Relaxed structures: P63/mmc NiAs(10-10) on Fm-3m HfN(100)

6 cells of NiAs(10-10) on 10 of HfN(100), with [1-210] along [01-3]; the film is strained by −0.7% and −4.8% in the plane and +2.8% along its normal. The learned potential PET-MAD placed the film on the substrate, for up to three pairs of terminations. DFT then relaxed up to 6 Å on each side of the interface, with the rest of the substrate held and the rest of the film rigid, and the same atoms of each slab alone.

The interface (48 As, 60 Hf, 60 N and 48 Ni atoms), relaxed in r2SCAN+rVV10:
216
Lattice="3.192 6.3839 0 -12.7679 6.3839 0 0 0 38.4" pbc="T T F"
N -6.377 3.192 6.595
N -3.185 3.192 6.595
N 0.007 3.192 6.595
N -12.761 6.384 6.595
N -9.569 6.384 6.595
N -6.377 6.384 6.595
N -3.185 6.384 6.595
N 0.007 6.384 6.595
N -9.569 9.576 6.595
N -6.377 9.576 6.595
Hf -1.591 1.596 6.796
Hf -7.975 4.788 6.796
Hf -4.783 4.788 6.796
Hf -1.591 4.788 6.796
Hf 1.601 4.788 6.796
Hf -11.167 7.98 6.796
Hf -7.975 7.98 6.796
Hf -4.783 7.98 6.796
Hf -1.591 7.98 6.796
Hf -7.975 11.172 6.796
N -1.592 1.595 8.934
N -7.976 4.787 8.934
N -4.784 4.787 8.934
N -1.592 4.787 8.934
N 1.6 4.787 8.934
N -11.168 7.979 8.934
N -7.976 7.979 8.934
N -4.784 7.979 8.934
N -1.592 7.979 8.934
N -7.976 11.171 8.934
Hf -6.382 3.191 8.956
Hf -3.19 3.191 8.956
Hf 0.002 3.191 8.956
Hf -12.766 6.383 8.956
Hf -9.574 6.383 8.956
Hf -6.382 6.383 8.956
Hf -3.19 6.383 8.956
Hf 0.002 6.383 8.956
Hf -9.574 9.575 8.956
Hf -6.382 9.575 8.956
N 0 0 11.207
Hf -1.596 1.596 11.207
N -6.384 3.192 11.207
N -3.192 3.192 11.207
N 0 3.192 11.207
Hf -7.98 4.788 11.207
Hf -4.788 4.788 11.207
Hf -1.596 4.788 11.207
Hf 1.596 4.788 11.207
N -9.576 6.384 11.207
N -6.384 6.384 11.207
N -3.192 6.384 11.207
N 0 6.384 11.207
Hf -11.172 7.98 11.207
Hf -7.98 7.98 11.207
Hf -4.788 7.98 11.207
Hf -1.596 7.98 11.207
N -9.576 9.576 11.207
N -6.384 9.576 11.207
Hf -7.98 11.172 11.207
N -1.602 1.59 13.42
N -7.98 4.786 13.432
N -4.796 4.785 13.425
N -1.591 4.794 13.42
N 1.597 4.785 13.424
N -11.165 7.984 13.425
N -7.98 7.981 13.432
N -4.789 7.986 13.427
N -1.598 7.983 13.424
N -7.979 11.166 13.427
Hf -3.188 3.197 13.508
Hf -0.005 3.187 13.507
Hf -12.763 6.383 13.494
Hf -9.578 6.384 13.503
Hf -6.383 6.384 13.504
Hf -3.198 6.386 13.497
Hf -0.001 6.384 13.5
Hf -9.571 9.578 13.498
Hf -6.384 9.575 13.471
Hf -3.196 9.575 13.498
Hf -1.573 1.589 15.707
Hf -8.003 4.763 15.726
Hf -4.773 4.801 15.724
Hf -1.619 4.797 15.707
Hf 1.619 4.778 15.719
Hf -11.191 7.967 15.724
Hf -7.957 8.001 15.725
Hf -4.799 7.996 15.724
Hf -1.619 7.993 15.719
Hf -7.971 11.155 15.723
N -6.382 3.203 15.84
N -3.19 3.184 15.831
N -0.002 3.202 15.831
N -9.57 6.394 15.8
N -6.393 6.373 15.804
N -3.192 6.398 15.849
N 0 6.385 15.751
N -9.579 9.565 15.836
N -6.386 9.575 15.791
N -9.576 12.755 15.846
N -4.844 7.946 17.842
N -7.934 11.208 17.844
N -1.58 1.538 17.873
N -8.039 4.772 17.921
N -4.707 4.779 17.887
N -1.61 4.845 17.874
N 1.607 4.775 17.938
Hf -0.001 6.386 17.945
N -11.252 7.993 17.888
N -7.929 7.992 17.919
N -1.602 7.994 17.938
Hf -9.577 6.352 18.023
Hf -6.384 6.411 18.034
Hf -3.179 3.192 18.072
Hf -0.013 3.196 18.075
Hf -9.573 9.541 18.143
Hf -6.389 3.229 18.161
Hf -3.189 6.405 18.209
Hf -9.58 12.752 18.223
Hf -6.388 9.572 18.494
As -1.602 3.167 20.436
As -5.952 5.282 20.446
As -4.264 8.563 20.386
As -8.472 10.508 20.396
As -10.02 7.417 20.452
As 0.001 6.351 20.573
Ni -11.975 6.337 21.214
Ni -3.995 6.358 21.228
Ni -6.122 7.471 21.327
Ni -5.573 3.205 21.429
Ni -9.839 5.244 21.366
Ni -10.381 9.507 21.415
Ni -1.321 1.026 21.498
Ni -3.442 2.126 21.481
Ni 0.249 4.193 21.476
Ni -1.869 5.3 21.507
Ni -7.714 4.203 21.623
Ni -8.253 8.487 21.642
As 0.547 2.039 22.416
As -3.734 4.281 22.425
As 2.155 5.263 22.386
As -7.974 6.347 22.415
As -2.159 7.444 22.386
As -6.385 9.538 22.5
As -10.897 5.819 23.45
As -5.07 6.887 23.44
As -2.406 1.573 23.547
As -0.785 4.745 23.549
As -6.592 3.657 23.575
As -9.378 9.049 23.578
Ni -6.917 5.816 24.549
Ni 1.066 5.823 24.545
Ni -1.07 6.881 24.545
Ni -3.205 7.911 24.549
Ni -0.536 2.626 24.567
Ni -2.66 3.694 24.568
Ni -4.772 4.78 24.553
Ni -9.047 6.889 24.556
Ni -11.194 7.924 24.55
Ni -5.317 9.007 24.582
Ni -7.457 10.078 24.58
Ni -9.568 11.177 24.551
As -0.269 0.5 25.645
As -4.525 2.628 25.645
As 1.327 3.692 25.645
As -8.781 4.756 25.645
As -2.929 5.82 25.645
As -7.185 7.948 25.645
As -1.599 3.159 26.668
As -5.855 5.287 26.668
As -0.003 6.351 26.668
As -10.111 7.415 26.668
As -4.259 8.479 26.668
As -8.515 10.607 26.668
Ni -1.336 1.032 27.738
Ni -3.457 2.097 27.738
Ni -5.592 3.16 27.738
Ni -7.713 4.225 27.738
Ni 0.26 4.224 27.738
Ni -9.848 5.288 27.738
Ni -1.861 5.289 27.738
Ni -11.969 6.353 27.738
Ni -3.996 6.352 27.738
Ni -6.117 7.417 27.738
Ni -8.252 8.48 27.738
Ni -10.373 9.545 27.738
As 0.529 2.097 28.768
As -3.727 4.225 28.768
As 2.125 5.289 28.768
As -7.983 6.353 28.768
As -2.131 7.417 28.768
As -6.387 9.545 28.768
As -2.397 1.563 29.908
As -6.653 3.691 29.908
As -0.801 4.755 29.908
As -10.909 5.819 29.908
As -5.057 6.883 29.908
As -9.313 9.011 29.908
Ni -0.516 2.617 30.798
Ni -2.679 3.702 30.796
Ni -4.771 4.745 30.798
Ni -6.935 5.83 30.796
Ni 1.081 5.809 30.798
Ni -9.027 6.873 30.798
Ni -1.083 6.894 30.796
Ni -3.176 7.937 30.798
Ni -11.191 7.958 30.796
Ni -5.339 9.022 30.796
Ni -7.431 10.065 30.798
Ni -9.595 11.15 30.796
As -0.267 0.5 31.877
As -4.523 2.628 31.877
As 1.329 3.692 31.877
As -8.779 4.756 31.877
As -2.927 5.82 31.877
As -7.183 7.948 31.877

The strained slab of P63/mmc NiAs(10-10) alone (48 As and 48 Ni atoms), relaxed in r2SCAN+rVV10:
96
Lattice="3.192 6.3839 0 -12.7679 6.3839 0 0 0 25.6" pbc="T T F"
As -1.528 3.125 7.03
As -5.777 5.249 7.028
As -0.074 6.388 7.03
As -10.036 7.379 7.03
As -4.335 8.518 7.03
As -8.591 10.646 7.028
Ni -1.371 1.006 8.119
Ni -3.423 2.123 8.118
Ni -5.628 3.131 8.117
Ni -7.677 4.256 8.117
Ni 0.261 4.271 8.119
Ni -1.864 5.242 8.118
Ni -9.885 5.257 8.118
Ni -11.934 6.381 8.117
Ni -3.993 6.402 8.118
Ni -6.122 7.365 8.117
Ni -8.248 8.531 8.119
Ni -10.377 9.496 8.117
As 0.485 2.118 9.016
As -3.771 4.246 9.013
As 2.169 5.266 9.013
As -8.031 6.376 9.015
As -2.087 7.394 9.016
As -6.339 9.52 9.014
As -2.397 1.564 10.183
As -6.653 3.693 10.182
As -0.802 4.756 10.183
As -10.909 5.819 10.182
As -5.058 6.884 10.182
As -9.313 9.013 10.182
Ni -0.534 2.628 11.219
Ni -2.666 3.693 11.21
Ni -4.79 4.756 11.218
Ni -6.921 5.821 11.211
Ni 1.062 5.819 11.212
Ni -9.046 6.884 11.218
Ni -1.069 6.885 11.217
Ni -11.178 7.95 11.208
Ni -3.194 7.947 11.21
Ni -5.325 9.014 11.215
Ni -7.45 10.075 11.214
Ni -9.581 11.142 11.215
As -0.27 0.501 12.293
As -4.526 2.629 12.293
As 1.326 3.693 12.293
As -8.782 4.757 12.293
As -2.93 5.821 12.293
As -7.186 7.949 12.293
As -1.6 3.16 13.315
As -5.856 5.288 13.315
As -0.004 6.352 13.315
As -10.112 7.416 13.315
As -4.26 8.48 13.315
As -8.516 10.608 13.315
Ni -1.337 1.032 14.385
Ni -3.458 2.097 14.385
Ni -5.593 3.16 14.385
Ni -7.714 4.225 14.385
Ni 0.259 4.224 14.385
Ni -9.849 5.288 14.385
Ni -1.862 5.289 14.385
Ni -11.97 6.353 14.385
Ni -3.997 6.352 14.385
Ni -6.118 7.417 14.385
Ni -8.253 8.48 14.385
Ni -10.374 9.545 14.385
As 0.528 2.097 15.416
As -3.728 4.225 15.416
As 2.124 5.289 15.416
As -7.984 6.353 15.416
As -2.132 7.417 15.416
As -6.388 9.545 15.416
As -2.398 1.563 16.555
As -6.654 3.691 16.555
As -0.803 4.755 16.555
As -10.91 5.819 16.555
As -5.059 6.883 16.555
As -9.314 9.011 16.555
Ni -0.517 2.617 17.445
Ni -2.68 3.702 17.443
Ni -4.773 4.745 17.445
Ni -6.937 5.83 17.443
Ni 1.079 5.809 17.445
Ni -9.028 6.873 17.445
Ni -1.085 6.894 17.443
Ni -3.177 7.937 17.445
Ni -11.193 7.958 17.443
Ni -5.341 9.022 17.443
Ni -7.433 10.065 17.445
Ni -9.597 11.15 17.443
As -0.269 0.5 18.524
As -4.525 2.628 18.524
As 1.327 3.692 18.524
As -8.78 4.756 18.524
As -2.929 5.82 18.524
As -7.184 7.948 18.524
